Relaxed surfaces of Ag2Hg4Ni3F30 (P-3)

Miller indices refer to the conventional cell with roughly a = 4.9 Å, c = 23.3 Å. A slab's termination, or an adsorbate's site, needn't be the most stable one. Unless it was free, the lattice is the bulk crystal's, which may come from another functional.

A (0001) slab (2 Ag, 30 F, 4 Hg and 3 Ni atoms), relaxed in r2SCAN+rVV10:
39
Lattice="4.9529 0 0 -2.4764 4.2893 0 0 0 35.3001" pbc="T T F"
F -0.68 1.49 7.191
F 1.526 2.956 7.191
F -0.847 4.133 7.191
Ag 0 2.86 8.249
F 0.877 1.586 9.422
F -1.541 2.737 9.422
F 0.664 4.256 9.422
Hg 0 0 10.783
F 1.921 0.092 12.028
F 3.913 1.618 12.028
F 1.595 2.58 12.028
Ni 2.476 1.43 13.054
F 3.353 0.274 14.079
F 1.037 1.249 14.079
F 3.039 2.767 14.079
Hg 0 2.86 15.344
F 1.441 0.165 16.624
F 4.089 1.165 16.624
F 1.899 2.959 16.624
Ni 0 0 17.65
F 0.577 1.33 18.676
F -1.613 3.124 18.676
F 1.036 4.124 18.676
Hg 2.476 1.43 19.956
F -0.563 1.523 21.221
F 1.439 3.041 21.221
F -0.876 4.015 21.221
Ni 0 2.86 22.246
F 0.881 1.709 23.272
F -1.437 2.672 23.272
F 0.556 4.198 23.272
Hg 0 0 24.517
F 1.812 0.034 25.878
F 4.018 1.552 25.878
F 1.6 2.703 25.878
Ag 2.476 1.43 27.051
F 3.323 0.156 28.109
F 0.95 1.334 28.109
F 3.156 2.8 28.109

A (0001) slab (4 Ag, 60 F, 8 Hg and 6 Ni atoms), relaxed in r2SCAN+rVV10 with the first 40 atoms held:
78
Lattice="4.9529 0 0 -2.4764 4.2893 0 0 0 58.3883" pbc="T T F"
Ni 0 0 17.65
F 0.578 1.33 18.676
F -1.613 3.124 18.676
F 1.036 4.124 18.676
Hg 2.476 1.43 19.956
F -0.562 1.522 21.22
F 1.439 3.041 21.22
F -0.877 4.015 21.22
Ni 0 2.86 22.245
F 0.882 1.709 23.271
F -1.437 2.671 23.271
F 0.555 4.198 23.271
Hg 0 0 24.514
F 1.816 0.029 25.871
F 4.02 1.558 25.871
F 1.594 2.702 25.871
Ag 2.476 1.43 27.043
F 3.335 0.158 28.1
F 0.946 1.322 28.1
F 3.149 2.809 28.1
F -0.672 1.48 30.288
F 1.531 2.967 30.288
F -0.858 4.131 30.288
Ag 0 2.86 31.345
F 0.883 1.587 32.517
F -1.543 2.731 32.517
F 0.661 4.26 32.517
Hg 0 0 33.874
F 1.921 0.091 35.117
F 3.913 1.618 35.117
F 1.595 2.58 35.117
Ni 2.476 1.43 36.144
F 3.354 0.274 37.169
F 1.037 1.248 37.169
F 3.038 2.767 37.169
Hg 0 2.86 38.432
F 1.441 0.165 39.713
F 4.09 1.165 39.713
F 1.899 2.959 39.713
Ni 0 0 40.738
F -0.68 1.49 7.191
F 1.526 2.956 7.191
F -0.847 4.133 7.191
Ag 0 2.86 8.249
F 0.877 1.586 9.422
F -1.541 2.737 9.422
F 0.664 4.256 9.422
Hg 0 0 10.783
F 1.921 0.092 12.028
F 3.913 1.618 12.028
F 1.595 2.58 12.028
Ni 2.476 1.43 13.054
F 3.353 0.274 14.079
F 1.037 1.249 14.079
F 3.039 2.767 14.079
Hg 0 2.86 15.344
F 1.441 0.165 16.624
F 4.089 1.165 16.624
F 1.899 2.959 16.624
F 0.577 1.33 41.764
F -1.613 3.124 41.764
F 1.036 4.124 41.764
Hg 2.476 1.43 43.044
F -0.563 1.523 44.309
F 1.439 3.041 44.309
F -0.876 4.015 44.309
Ni 0 2.86 45.335
F 0.881 1.709 46.361
F -1.437 2.672 46.361
F 0.556 4.198 46.361
Hg 0 0 47.605
F 1.812 0.034 48.967
F 4.018 1.552 48.967
F 1.6 2.703 48.967
Ag 2.476 1.43 50.14
F 3.323 0.156 51.198
F 0.95 1.334 51.198
F 3.156 2.8 51.198
